Relaxed surfaces of SiGe (P-3m1)

Miller indices refer to the conventional cell with roughly a = 3.9 Å, c = 6.5 Å. A slab's termination, or an adsorbate's site, needn't be the most stable one. Unless it was free, the lattice is the bulk crystal's, which may come from another functional.

A (0001) slab (8 Ge and 8 Si atoms), relaxed in r2SCAN:
16
Lattice="3.9081 0 0 0 6.769 0 0 0 25.9506" pbc="T T F"
Ge 1.946 0.516 6.786
Ge 3.9 5.914 7.457
Si 1.946 0.887 9.282
Si 3.9 4.444 9.418
Si 3.9 2.116 9.962
Si 1.946 5.48 10.298
Ge 3.9 2.174 12.424
Ge 1.946 5.495 12.675
Ge 1.946 1.042 13.321
Ge 3.9 4.357 13.547
Si 1.946 1.107 15.713
Si 3.9 4.42 15.997
Si 1.946 5.629 16.606
Si 3.9 2.115 16.675
Ge 1.946 0.308 18.524
Ge 3.9 1.695 19.178

A (10-10) slab (10 Ge and 10 Si atoms), relaxed in r2SCAN:
20
Lattice="3.9081 0 0 0 6.4627 0 0 0 28.5662" pbc="T T F"
Si 1.954 0.285 6.887
Ge 1.954 2.514 7.372
Ge 0 3.734 8.006
Si 0 6.138 8.071
Si 0 0.372 10.34
Ge 0 2.783 10.315
Ge 1.954 3.682 11.452
Si 1.954 6.097 11.469
Si 1.954 0.375 13.721
Ge 1.954 2.787 13.714
Si 0 6.087 14.845
Ge 0 3.676 14.852
Si 0 0.366 17.097
Ge 0 2.781 17.114
Si 1.954 6.09 18.226
Ge 1.954 3.68 18.251
Si 1.954 0.325 20.496
Ge 1.954 2.729 20.561
Ge 0 3.949 21.194
Si 0 6.178 21.68

A (10-11) slab (20 Ge and 20 Si atoms), relaxed in r2SCAN:
40
Lattice="7.5525 0 0 -2.0223 7.55 0 0 0 27.4859" pbc="T T F"
Ge 2.263 0.061 6.731
Si 4.659 3.293 7.158
Ge 0.837 5.334 7.51
Si 4.066 1.138 8.038
Si 3.754 7.123 8.01
Si 3.134 4.891 8.094
Ge -0.865 3.858 8.409
Ge 0.447 0.127 8.482
Ge 0.141 2.136 9.828
Ge -0.939 5.831 9.956
Si 3.831 1.01 10.408
Si 2.816 4.826 10.474
Si 2.175 2.613 11.039
Si 1.139 6.385 11.077
Ge 5.929 1.594 11.447
Ge 4.877 5.325 11.588
Ge 4.634 7.343 12.914
Ge 5.645 3.485 12.951
Si 1.807 2.497 13.391
Si 0.782 6.283 13.411
Si 0.16 4.077 14.04
Si 1.156 0.312 14.061
Ge 3.86 3.017 14.538
Ge 2.849 6.875 14.501
Ge 3.617 5.034 15.864
Ge 4.587 1.216 16.005
Si 0.789 0.196 16.413
Si -0.197 3.975 16.375
Si 6.686 1.8 17.044
Si 5.678 5.534 16.978
Ge 1.88 4.529 17.496
Ge 2.822 0.673 17.624
Ge 2.517 2.682 18.97
Ge 1.806 6.501 19.043
Si 6.45 1.671 19.414
Si 4.74 3.237 19.442
Si 5.36 5.468 19.358
Ge 0.105 5.026 19.942
Si 3.836 7.067 20.294
Ge 0.7 2.748 20.721

A (10-12) slab (14 Ge and 14 Si atoms), relaxed in r2SCAN:
28
Lattice="3.9081 0 0 0 9.3588 0 0 0 29.3349" pbc="T T F"
Ge 1.954 2.11 6.698
Si 1.954 4.513 7.767
Ge 0 1.186 8.142
Si 0 5.812 8.05
Ge 0 8.094 9.038
Si 1.954 3.825 10.057
Si 0 2.474 10.198
Ge 1.954 7.856 10.544
Ge 1.954 5.644 11.614
Si 0 1.403 12.269
Si 1.954 0.069 12.412
Ge 0 5.399 13.05
Ge 0 3.126 13.954
Si 1.954 8.355 14.525
Si 0 7.048 14.81
Ge 1.954 2.919 15.38
Ge 1.954 0.646 16.285
Si 0 5.976 16.923
Si 1.954 4.642 17.066
Ge 0 0.401 17.721
Ge 0 7.548 18.791
Si 1.954 3.571 19.137
Si 0 2.219 19.278
Ge 1.954 7.31 20.297
Ge 1.954 4.859 21.193
Si 1.954 0.233 21.285
Si 0 1.532 21.567
Ge 0 3.934 22.637

A (20-21) slab (28 Ge and 28 Si atoms), relaxed in r2SCAN:
56
Lattice="7.8162 0 0 1.954 13.3612 0 0 0 24.6214" pbc="T T F"
Ge 6.46 10.071 7.027
Si 3.973 13.325 6.983
Ge 5.878 2.655 7.156
Si 5.855 0.353 7.547
Ge 8.805 10.279 7.737
Si 5.945 12.327 7.863
Si 1.944 12.471 7.858
Ge 1.973 2.041 7.972
Si 1.97 6.261 8.296
Ge 4.039 3.007 8.765
Ge 7.716 2.982 8.785
Si 5.891 6.345 9.043
Ge 1.952 8.539 9.113
Ge 5.92 8.707 9.1
Si 3.826 5.313 9.442
Si 7.938 5.299 9.427
Si 5.905 12.598 10.227
Si 1.929 12.612 10.254
Ge 3.906 9.279 10.361
Ge 7.839 9.211 10.541
Ge 3.977 1.578 10.781
Ge 7.803 1.588 10.822
Si 3.916 11.589 11.048
Si 7.821 11.561 11.153
Si 3.93 5.481 11.818
Si 7.819 5.473 11.827
Ge 2.003 2.161 12.057
Ge 5.877 2.105 12.225
Ge 3.924 7.831 12.35
Ge 7.855 7.774 12.504
Si 1.969 4.466 12.72
Si 5.878 4.457 12.739
Si 3.911 11.735 13.41
Si 7.819 11.705 13.515
Ge 5.849 8.347 13.754
Ge 2.013 8.359 13.777
Ge 1.975 0.725 14.018
Ge 5.86 0.651 14.21
Si 1.992 10.699 14.336
Si 5.833 10.686 14.319
Si 2.054 4.622 15.113
Si 5.779 4.614 15.12
Ge 7.877 1.211 15.475
Ge 3.901 1.381 15.453
Si 7.831 3.575 15.508
Ge 2.062 6.936 15.794
Ge 5.767 6.942 15.79
Si 3.902 3.662 16.23
Ge 7.826 7.9 16.6
Si 5.848 10.827 16.718
Si 2.042 10.97 16.699
Ge 4.89 13.015 16.846
Si 3.902 9.574 17.014
Ge 3.911 7.274 17.394
Si 7.883 9.978 17.577
Ge 2.546 13.221 17.557

A (11-21) slab (14 Ge and 14 Si atoms), relaxed in r2SCAN:
28
Lattice="6.769 0 0 3.3845 6.7517 0 0 0 26.7397" pbc="T T F"
Ge 7.047 2.656 7.07
Si 7.533 4.737 8.109
Ge 2.319 1.706 8.426
Si 5.771 6.118 8.353
Ge 4.787 2.494 8.572
Si 4.457 4.675 9.575
Si 9.012 5.424 9.779
Ge 5.633 1.023 10.357
Ge 1.185 1.815 10.647
Si 7.871 4.115 11.4
Si 5.633 4.856 11.642
Ge 2.266 0.415 12.305
Ge 4.532 1.26 12.542
Si 4.509 3.562 13.268
Si 2.26 4.286 13.471
Ge 9.006 6.588 14.198
Ge 1.118 0.681 14.435
Si 7.905 2.992 15.098
Si 5.667 3.733 15.34
Ge 5.584 6.033 16.093
Ge 4.52 0.073 16.383
Si 4.526 2.424 16.961
Si 2.312 3.173 17.164
Ge 8.751 5.354 18.168
Ge 4.45 6.142 18.314
Si 0.998 1.73 18.387
Si 6.005 3.111 18.631
Ge 6.491 5.192 19.67

A (11-20) slab (14 Ge and 14 Si atoms), relaxed in r2SCAN:
28
Lattice="6.4627 0 0 0 6.769 0 0 0 25.6243" pbc="T T F"
Ge 2.781 1.292 6.608
Si 6.067 5.595 6.926
Ge 3.815 6.003 7.344
Si 0.64 0.809 7.447
Ge 3.651 2.194 8.776
Si 6.05 2.283 8.908
Si 0.359 4.526 8.903
Ge 2.758 4.468 8.864
Si 0.369 1.118 10.849
Ge 2.784 1.129 10.801
Ge 3.66 5.628 10.843
Si 6.073 5.632 10.862
Ge 3.666 2.246 12.777
Si 6.079 2.251 12.796
Si 0.371 4.504 12.806
Ge 2.784 4.509 12.824
Si 0.376 1.122 14.74
Ge 2.79 1.127 14.758
Ge 3.666 5.625 14.8
Si 6.08 5.637 14.752
Si 6.091 2.228 16.699
Ge 3.691 2.287 16.738
Si 0.399 4.471 16.694
Ge 2.798 4.561 16.826
Si 5.809 5.946 18.155
Ge 2.634 0.752 18.258
Si 0.383 1.159 18.676
Ge 3.669 5.462 18.994

A (10-13) slab (14 Ge and 14 Si atoms), relaxed in r2SCAN with the first 12 atoms held:
28
Lattice="3.9081 0 0 1.954 12.0358 0 0 0 26.402" pbc="T T F"
Si 1.954 7.688 10.585
Si 3.908 9.048 10.62
Ge 3.908 1.164 10.839
Ge 1.954 0.682 12.183
Si 3.908 4.833 12.402
Si 1.954 6.193 12.437
Ge 3.908 10.344 12.656
Ge 1.954 9.862 14
Si 1.954 1.978 14.219
Si 3.908 3.337 14.254
Ge 1.954 7.489 14.474
Ge 3.908 7.007 15.817
Si 1.956 2.615 7.185
Ge 3.911 8.032 7.153
Si 3.91 1.519 7.75
Ge 1.956 6.802 8.379
Si 3.909 10.18 8.61
Si 1.955 11.519 8.8
Ge 1.956 4.353 8.865
Ge 3.91 3.668 10.258
Si 1.953 11.226 15.947
Si 1.953 0.538 16.056
Ge 3.906 4.447 16.448
Ge 1.951 3.274 17.407
Si 3.909 8.844 17.47
Si 1.956 10.033 17.997
Ge 1.953 1.079 18.479
Ge 5.86 12.026 19.586

A (10-13) slab (14 Ge and 14 Si atoms), relaxed in r2SCAN with the first 12 atoms held:
28
Lattice="3.9081 0 0 1.954 12.0358 0 0 0 26.402" pbc="T T F"
Si 1.954 7.688 10.585
Si 3.908 9.048 10.62
Ge 3.908 1.164 10.839
Ge 1.954 0.682 12.183
Si 3.908 4.833 12.402
Si 1.954 6.193 12.437
Ge 3.908 10.344 12.656
Ge 1.954 9.862 14
Si 1.954 1.978 14.219
Si 3.908 3.337 14.254
Ge 1.954 7.489 14.474
Ge 3.908 7.007 15.817
Ge 3.908 8.083 7.078
Si 1.953 2.621 7.166
Si 3.906 1.526 7.738
Ge 1.953 6.806 8.38
Si 3.909 10.185 8.609
Si 1.954 11.53 8.805
Ge 1.955 4.352 8.858
Ge 3.909 3.665 10.257
Si 1.954 11.217 15.953
Si 1.954 0.536 16.054
Ge 3.908 4.454 16.447
Ge 1.954 3.281 17.407
Si 3.908 8.849 17.465
Si 1.954 10.031 18.003
Ge 1.954 1.083 18.473
Ge 1.954 12.03 19.592
